Relaxed point defects in Mg2ZnTe3 (Cc)

Each is one defect in a periodic cell, named by the atoms that it adds and removes. Nearby atoms may have rearranged, and its site needn't be the most stable one. Unless it was free, the lattice is the bulk crystal's, which may come from another functional.

One interstitial Br atom (BrMg24Te36Zn12, net moment 1 μB), relaxed in r2SCAN+rVV10 with the lattice free:
73
Lattice="-9.0551 6.7146 -7.33 -0.0648 -13.4951 0.0203 -5.1832 -13.542 14.6667" pbc="T T T"
Zn -9.128 -1.14 -7.189
Mg -10.201 -7.6 -3.866
Mg -6.539 -10.082 -3.611
Zn -6.475 -5.623 -3.61
Mg -10.416 -3.232 -3.553
Mg -6.474 -1.168 -3.632
Zn -10.295 1.137 -3.641
Te -7.806 1.112 -2.764
Te -3.902 -10.221 -2.733
Te -3.979 -5.589 -2.739
Te -7.757 -3.467 -2.722
Te -7.711 -7.745 -2.624
Te -3.872 -1.048 -2.627
Mg -11.478 -9.642 -0.391
Mg -7.851 -12.401 0.033
Mg -3.95 -10.19 0.049
Mg -0.066 -3.389 0.05
Zn -7.782 -7.851 0.053
Mg -3.938 -5.603 0.054
Mg -7.727 -3.444 0.067
Zn -11.618 -1.215 0.059
Zn -3.926 -1.115 0.05
Te -1.356 -1.016 0.714
Te -9.076 -10.04 0.901
Te -5.281 -7.899 0.911
Te -9.128 -1.177 0.92
Te -5.24 -12.475 1.039
Te -1.334 -10.005 0.994
Te -9.087 -5.733 0.965
Te -1.307 -5.704 1.028
Te -5.125 -3.28 1.024
Zn -9.209 -5.744 3.618
Mg -9.084 -14.713 3.733
Zn -5.245 -12.464 3.705
Mg -9.139 -10.113 3.702
Mg -5.255 -7.919 3.703
Mg -5.117 -16.969 3.913
Zn -12.952 -12.51 4.024
Te -2.296 -16.677 4.181
Te -2.715 -12.276 4.518
Te -6.746 -5.721 4.454
Te -10.41 -17.021 4.572
Te -10.411 -12.425 4.647
Te -6.489 -10.276 4.563
Te -6.453 -14.606 4.711
Te -10.413 -7.846 4.704
Te -2.629 -7.627 4.744
Br -4.454 -17.814 6.565
Mg -6.63 -19.181 7.31
Mg -14.277 -19.075 7.31
Mg -2.62 -12.34 7.29
Mg -10.416 -16.96 7.363
Zn -6.512 -14.622 7.374
Mg -10.403 -12.416 7.43
Mg -6.559 -10.214 7.35
Zn -10.434 -7.897 7.381
Te -3.899 -10.09 8.207
Te -7.941 -7.95 8.223
Te -7.792 -16.8 8.252
Te -11.782 -14.695 8.255
Te -4.002 -14.504 8.271
Te -11.672 -10.076 8.256
Te -11.696 -19.234 8.383
Te -7.786 -12.51 8.385
Te -4.239 -19.908 8.846
Mg -3.975 -23.586 11.013
Mg -7.85 -21.419 11.034
Mg -7.807 -16.876 11.024
Mg -3.944 -14.658 11.044
Zn -7.802 -12.46 11.051
Te -5.174 -17.003 11.933
Te -5.278 -12.355 11.855
Te -5.259 -21.37 12.157
